Computed properties of Na2La2AsCl5 (I4/mmm)

Na2La2AsCl5 was modelled from Na2La2PCl5 (I4/mmm; itself a randomly generated crystal) by replacing P by As.

PBE+D3(BJ): plane-wave DFT (VASP), gave the structure
SevenNet-0+D3(BJ): machine-learned potential, relaxed for itself

Computing times, on virtual CPUs of a shared server
Method | k-points | One run
PBE+D3(BJ) (VASP) | 5×5×5 | 4.6 min on 1 CPU
SevenNet-0+D3(BJ) | n/a | under 1 s on 1 CPU
One run is the wall time to compute the 10-atom cell from scratch, at fixed geometry with those k-points, plus any analysis of its bands, orbitals and charges, which differs between methods.

A machine-learned potential finds that this structure, once disturbed, distorts and gains at least 36 meV per atom.

The crystal is tetragonal, I4/mmm (No. 139), with a = 5.894 Å, c = 17.810 Å. Its sites are Na 4e (0, 0, 0.3257); As 2b (0, 0, 1/2); Cl 2a (0, 0, 0), 8g (0, 1/2, 0.1537); La 4c (0, 1/2, 0). Na has 1 As at 3.10 and 4 Cl at 2.97 Å; La has 2 As at 2.95 and 4 Cl at 2.74 to 2.95 Å.

Method | Band gap (eV) | Formation energy (eV/atom) | Volume per atom (Å³)
PBE+D3(BJ) | 0.05 | −1.888 | 30.94
SevenNet-0+D3(BJ) | n/a | −1.957 | 29.70

The PBE+D3(BJ) gap is so narrow that the bands may be crossed or inverted.

At 0 K, SevenNet-0+D3(BJ) finds it unstable, with imaginary vibration at the zone centre (down to 48i cm⁻¹).